Relaxed point defects in Zn2SnGeN4 (Pmn21)

Each is one defect in a periodic cell, named by the atoms that it adds and removes. Nearby atoms may have rearranged, and its site needn't be the most stable one. Unless it was free, the lattice is the bulk crystal's, which may come from another functional.

Co in place of one Zn atom (CoGe20N80Sn20Zn39, charge +1, atomic moments summing to 3.7 μB), relaxed in r2SCAN:
160
Lattice="-12.9741 0 0 -6.487 -5.7021 10.6695 -6.487 11.4042 5.3347" pbc="T T T"
N -12.969 3.845 1.883
N -6.486 3.843 1.877
N -11.256 0.984 1.956
N -8.204 0.973 2.028
N -4.766 0.976 2.033
N -1.718 0.974 2.029
N -9.731 3.659 2.07
N -3.241 3.657 2.07
Zn -11.353 -0.955 2.662
Zn -14.611 -0.946 2.668
Zn -8.113 -0.946 2.666
Zn -4.863 -0.942 2.667
Sn -12.984 1.944 2.667
Ge -9.718 1.874 2.659
Sn -6.483 1.943 2.669
Ge -3.244 1.873 2.672
Zn -14.605 4.761 2.669
Zn -11.344 4.765 2.679
Zn -8.109 4.76 2.672
Zn -4.857 4.756 2.671
N -16.218 1.861 4.543
N -9.745 1.855 4.525
N -16.222 7.564 4.547
N -9.726 7.561 4.546
N -14.503 -0.967 4.705
N -11.454 -0.962 4.69
N -8.013 -0.969 4.703
N -4.965 -0.968 4.708
N -12.973 2.047 4.728
N -6.495 2.048 4.736
N -14.499 4.732 4.705
N -11.45 4.732 4.709
N -8.013 4.732 4.707
N -4.964 4.73 4.707
N -12.974 7.753 4.736
N -6.472 7.761 4.734
Sn -16.221 -1.938 5.335
Ge -12.977 -1.865 5.332
Sn -9.734 -1.936 5.33
Ge -6.489 -1.867 5.336
Zn -11.363 0.949 5.34
Zn -8.112 0.949 5.332
Zn -14.595 0.951 5.337
Zn -4.874 0.953 5.335
Sn -16.218 3.763 5.338
Ge -12.974 3.836 5.34
Sn -9.732 3.76 5.334
Ge -6.489 3.833 5.341
Zn -17.844 6.645 5.341
Zn -14.586 6.65 5.339
Zn -11.357 6.652 5.339
Zn -8.097 6.652 5.338
Sn -16.199 9.455 5.34
Ge -12.969 9.536 5.341
Sn -9.733 9.461 5.336
Ge -6.501 9.532 5.348
N -12.972 -1.858 7.205
N -6.484 -1.861 7.215
N -12.977 3.841 7.21
N -6.49 3.843 7.213
N -19.465 9.546 7.215
N -12.976 9.547 7.213
N -16.219 -2.051 7.414
N -9.73 -2.047 7.4
N -17.741 0.972 7.372
N -14.692 0.971 7.373
N -11.256 0.971 7.373
N -8.208 0.969 7.369
N -16.219 3.654 7.406
N -9.733 3.65 7.402
N -17.743 6.676 7.377
N -14.696 6.678 7.376
N -11.255 6.675 7.377
N -8.206 6.676 7.375
N -16.222 9.362 7.404
N -9.734 9.359 7.405
Ge -16.224 -3.836 7.99
Sn -12.973 -3.758 7.992
Ge -9.729 -3.828 8.005
Sn -6.488 -3.766 7.976
Zn -17.833 -0.941 7.997
Zn -14.595 -0.946 7.995
Zn -11.346 -0.947 7.998
Zn -8.114 -0.947 7.996
Ge -16.217 1.869 8.007
Sn -12.973 1.941 8.005
Ge -9.73 1.867 8.007
Sn -6.488 1.94 7.999
Zn -17.837 4.754 8.001
Zn -14.603 4.755 8.002
Zn -11.35 4.753 7.998
Zn -8.118 4.754 8.002
Sn -19.462 7.639 8.008
Ge -16.219 7.572 8.011
Sn -12.975 7.644 8.004
Ge -9.731 7.574 8.009
N -16.291 -3.86 9.894
N -9.707 -3.846 9.882
N -9.726 1.85 9.881
N -16.215 1.856 9.879
N -16.222 7.565 9.883
N -9.732 7.564 9.884
N -17.932 -0.971 10.039
N -14.498 -0.982 10.035
N -11.449 -0.982 10.038
N -7.998 -0.996 10.035
N -20.987 4.728 10.043
N -17.938 4.728 10.04
N -14.497 4.727 10.043
N -11.448 4.722 10.04
N -19.379 -3.679 10.079
N -12.991 -3.66 10.065
N -19.462 2.043 10.069
N -12.972 2.044 10.076
N -12.977 7.749 10.076
N -19.465 7.751 10.078
Co -17.846 -4.761 10.652
Zn -14.586 -4.764 10.672
Zn -11.355 -4.754 10.666
Zn -8.098 -4.771 10.67
Ge -19.446 -1.86 10.688
Sn -16.214 -1.923 10.679
Ge -12.972 -1.875 10.677
Sn -9.727 -1.943 10.674
Zn -14.59 0.947 10.667
Zn -11.355 0.942 10.668
Zn -8.099 0.937 10.665
Zn -17.842 0.958 10.67
Ge -19.461 3.829 10.674
Sn -16.218 3.759 10.668
Ge -12.973 3.83 10.678
Sn -9.729 3.754 10.671
Zn -21.082 6.646 10.67
Zn -17.847 6.647 10.669
Zn -14.596 6.646 10.663
Zn -11.359 6.642 10.654
N -19.457 3.842 12.546
N -12.968 3.845 12.556
N -21.181 0.973 12.704
N -17.739 0.972 12.707
N -14.691 0.971 12.706
N -11.252 0.97 12.707
N -22.705 3.656 12.748
N -16.216 3.653 12.737
N -21.185 6.673 12.72
N -17.738 6.675 12.712
N -14.694 6.672 12.711
N -11.256 6.667 12.703
Ge -22.704 1.868 13.342
Sn -19.46 1.941 13.336
Ge -16.215 1.87 13.343
Sn -12.971 1.938 13.333
Zn -21.08 4.748 13.333
Zn -14.604 4.749 13.33
Zn -17.829 4.752 13.333
Zn -11.341 4.753 13.327
N -20.983 4.734 15.372
N -17.935 4.733 15.373
N -14.497 4.73 15.371
N -24.419 4.781 15.416

Co in place of one Zn atom (CoGe8N32Sn8Zn15, charge +1, atomic moments summing to 3.7 μB), loosely relaxed in HSE06:
64
Lattice="6.487 5.7021 -5.3347 6.487 -5.7021 -5.3347 -6.487 5.7021 -5.3347" pbc="T T T"
N 6.484 3.84 -14.129
N 4.767 6.69 -13.962
Zn 4.85 4.757 -13.342
N 3.161 1.848 -11.451
N 9.75 1.873 -11.463
N 3.239 7.579 -11.469
N 6.466 2.058 -11.278
N 1.53 4.72 -11.294
N 4.954 4.709 -11.291
Co 1.61 0.948 -10.691
Zn 4.872 0.938 -10.667
Zn 8.103 0.949 -10.677
Zn 11.354 0.933 -10.669
Sn 3.24 3.776 -10.658
Ge 6.486 3.83 -10.662
Zn 4.866 6.648 -10.676
Zn 1.617 6.657 -10.67
Ge -0.017 9.532 -10.651
Ge 0.016 3.843 -10.65
N 6.487 -1.869 -8.799
N 0.004 3.836 -8.793
N 6.488 3.84 -8.794
N 1.713 0.997 -8.713
N 3.243 -2.052 -8.609
N 9.728 -2.065 -8.607
N 4.772 0.984 -8.627
N 8.203 0.988 -8.627
N 3.241 3.644 -8.608
N -1.722 6.69 -8.618
N 1.715 6.692 -8.619
N 4.766 6.69 -8.62
Zn 1.626 -0.955 -8.009
Zn 4.862 -0.947 -8.005
Zn 8.115 -0.942 -8.013
Ge 3.254 1.875 -8.011
Sn 6.49 1.949 -8.007
Ge 9.725 1.876 -8.001
Sn -0.013 1.952 -8.003
Zn -1.627 4.757 -8.005
Zn 1.63 4.763 -7.997
Zn 4.856 4.757 -8.004
Ge 3.24 7.579 -7.995
Sn -0.001 7.652 -8.003
N 3.236 1.853 -6.148
N 1.525 -0.986 -5.966
N 4.973 -1.004 -5.954
N -1.524 4.719 -5.956
N 1.529 4.716 -5.951
N 4.956 4.715 -5.954
N 6.57 -3.67 -5.934
N 0.004 2.052 -5.95
N 6.495 2.072 -5.947
N -4.958 4.779 -5.905
Sn 3.241 -1.944 -5.329
Zn 1.612 0.939 -5.341
Zn 4.875 0.944 -5.344
Sn -3.224 3.749 -5.327
Sn 3.238 3.744 -5.339
Ge 0.004 3.827 -5.333
N 3.24 -2.051 -3.267
N 1.711 0.976 -3.289
Zn 1.628 -0.946 -2.674
Sn -0.003 1.944 -2.696
Ge 3.233 1.868 -2.681

Co in place of one Zn atom (CoGe8N32Sn8Zn15, atomic moments summing to 2.8 μB), relaxed in HSE06:
64
Lattice="6.487 5.7021 -5.3347 6.487 -5.7021 -5.3347 -6.487 5.7021 -5.3347" pbc="T T T"
N 6.486 3.835 -14.133
N 4.774 6.689 -13.958
Zn 4.857 4.757 -13.341
Ge 3.244 7.573 -13.335
N 3.233 1.862 -11.467
N 9.732 1.868 -11.468
N 3.243 7.571 -11.469
N 6.484 2.06 -11.277
N 1.528 4.717 -11.29
N 4.956 4.714 -11.289
Co 1.61 0.949 -10.687
Zn 4.868 0.947 -10.673
Zn 8.102 0.947 -10.674
Zn 11.361 0.946 -10.674
Sn 3.241 3.75 -10.668
Ge -0.001 3.833 -10.665
Ge 6.487 3.831 -10.665
Zn 1.615 6.65 -10.674
Zn 4.872 6.65 -10.676
Ge 0 9.532 -10.664
N 6.486 -1.865 -8.801
N -0.002 3.837 -8.8
N 6.487 3.837 -8.799
N 3.243 -2.059 -8.61
N 9.73 -2.058 -8.611
N 1.714 0.989 -8.635
N 4.773 0.988 -8.623
N 8.201 0.987 -8.624
N 3.244 3.645 -8.609
N -1.715 6.69 -8.624
N 1.713 6.69 -8.623
N 4.773 6.69 -8.623
Zn 1.629 -0.942 -8.011
Zn 4.857 -0.945 -8.008
Zn 8.115 -0.945 -8.007
Sn 0.003 1.95 -8.005
Ge 3.241 1.871 -8.002
Sn 6.487 1.95 -8.003
Zn -1.63 4.757 -8.006
Zn 1.628 4.758 -8.006
Zn 4.857 4.757 -8.007
Ge -3.244 7.575 -8
Ge 3.243 7.574 -7.999
Sn -0.002 7.652 -8
N 3.241 1.867 -6.136
N 1.528 -0.986 -5.957
N 4.957 -0.987 -5.956
N -4.959 4.721 -5.95
N -1.53 4.716 -5.956
N 1.529 4.716 -5.956
N 4.958 4.715 -5.955
N 6.496 -3.645 -5.94
N 0 2.06 -5.944
N 6.487 2.059 -5.944
Sn 3.242 -1.948 -5.334
Zn 1.613 0.947 -5.338
Zn 4.87 0.947 -5.341
Sn -3.245 3.753 -5.334
Ge -0.001 3.831 -5.332
Sn 3.242 3.753 -5.335
N 3.243 -2.059 -3.275
N 1.713 0.987 -3.287
Zn 1.628 -0.944 -2.668
Sn -0.002 1.953 -2.666

Co in place of one Zn atom (CoGe8N32Sn8Zn15, charge +3), loosely relaxed in HSE06:
64
Lattice="6.487 5.7021 -5.3347 6.487 -5.7021 -5.3347 -6.487 5.7021 -5.3347" pbc="T T T"
N 6.485 3.845 -14.113
N 4.761 6.682 -13.946
Zn 4.844 4.749 -13.331
Ge 3.235 7.583 -13.323
N 9.775 1.872 -11.451
N 3.231 7.603 -11.453
N 3.082 1.75 -11.376
N 6.46 2.051 -11.269
N 1.548 4.71 -11.287
N 4.947 4.694 -11.286
Zn 8.117 0.942 -10.663
Co 1.622 0.952 -10.688
Ge 6.491 3.826 -10.661
Zn 4.866 6.645 -10.674
Zn 4.924 0.906 -10.636
Zn 11.319 0.895 -10.637
Sn 3.245 3.785 -10.632
Ge 0.054 3.861 -10.61
Zn 1.63 6.666 -10.649
Ge -0.047 9.554 -10.618
N 1.726 1.01 -8.867
N 6.503 -1.894 -8.788
N 0.027 3.835 -8.772
N 6.498 3.844 -8.792
N 9.731 -2.092 -8.585
N 3.258 -2.047 -8.601
N 4.807 0.972 -8.615
N 8.214 0.979 -8.614
N 3.253 3.65 -8.598
N -1.719 6.682 -8.601
N 1.726 6.69 -8.602
N 4.778 6.684 -8.608
Zn 1.636 -0.992 -8.011
Zn 4.89 -0.959 -7.996
Zn 8.123 -0.946 -8.014
Ge 3.31 1.89 -8.036
Sn -0.032 1.955 -8.009
Sn 6.519 1.958 -7.998
Zn -1.619 4.752 -7.995
Zn 1.647 4.77 -7.965
Zn 4.875 4.756 -7.992
Sn 0.005 7.647 -7.995
Ge 3.252 7.578 -7.986
N 3.244 1.824 -6.181
N 1.535 -1 -5.984
N 0.015 2.034 -5.959
N -1.499 4.714 -5.951
N 6.684 -3.779 -5.863
N 5.012 -1.037 -5.947
N 6.533 2.108 -5.933
N 1.546 4.709 -5.93
N 4.941 4.706 -5.943
N -4.955 4.927 -5.87
Zn 1.62 0.917 -5.372
Sn 3.256 -1.945 -5.323
Zn 4.894 0.938 -5.344
Sn 3.234 3.714 -5.331
Sn -3.19 3.767 -5.308
Ge 0.027 3.816 -5.328
N 3.25 -2.048 -3.258
N 1.72 0.958 -3.319
Zn 1.643 -0.942 -2.729
Ge 3.221 1.838 -2.699
Sn 0.021 1.914 -2.714

Co in place of one Zn atom (CoGe8N32Sn8Zn15, charge -1, atomic moments summing to 2.2 μB), loosely relaxed in HSE06:
64
Lattice="6.487 5.7021 -5.3347 6.487 -5.7021 -5.3347 -6.487 5.7021 -5.3347" pbc="T T T"
N 6.488 3.836 -14.134
N 4.765 6.686 -13.961
Zn 4.857 4.756 -13.34
Ge 3.242 7.574 -13.332
N 3.23 1.864 -11.462
N 9.731 1.872 -11.467
N 3.242 7.575 -11.468
N 6.485 2.064 -11.279
N 1.521 4.722 -11.292
N 4.963 4.718 -11.293
Co 1.612 0.944 -10.677
Zn 4.869 0.949 -10.673
Zn 8.102 0.947 -10.674
Zn 11.361 0.948 -10.674
Ge 0.001 3.833 -10.66
Sn 3.242 3.764 -10.67
Ge 6.487 3.834 -10.663
Zn 1.615 6.651 -10.674
Zn 4.87 6.651 -10.674
Ge -0.003 9.533 -10.664
N 6.487 -1.869 -8.798
N -0.002 3.835 -8.797
N 6.487 3.835 -8.798
N 3.241 -2.059 -8.613
N 9.731 -2.062 -8.607
N 1.722 0.989 -8.639
N 4.769 0.983 -8.626
N 8.207 0.983 -8.626
N 3.243 3.642 -8.61
N -1.719 6.686 -8.624
N 1.719 6.686 -8.625
N 4.765 6.687 -8.625
Zn 1.629 -0.94 -8.009
Zn 4.858 -0.948 -8.008
Zn 8.115 -0.947 -8.005
Sn -0.002 1.942 -8.006
Ge 3.247 1.87 -7.997
Sn 6.488 1.942 -8.005
Zn -1.63 4.755 -8.005
Zn 1.628 4.756 -8.005
Zn 4.856 4.757 -8.007
Ge -3.245 7.57 -7.998
Sn 0.001 7.646 -8.004
Ge 3.242 7.575 -7.998
N 3.24 1.866 -6.132
N 1.521 -0.98 -5.962
N 4.964 -0.987 -5.961
N -4.968 4.726 -5.951
N -1.522 4.721 -5.958
N 1.522 4.718 -5.958
N 4.962 4.719 -5.958
N 6.498 -3.645 -5.94
N 0 2.059 -5.946
N 6.486 2.061 -5.945
Sn 3.239 -1.939 -5.335
Zn 1.612 0.948 -5.335
Zn 4.871 0.946 -5.339
Sn -3.243 3.763 -5.338
Ge -0.001 3.83 -5.329
Sn 3.242 3.76 -5.334
N 3.242 -2.059 -3.275
N 1.719 0.982 -3.292
Zn 1.627 -0.945 -2.667
Sn -0.001 1.94 -2.67
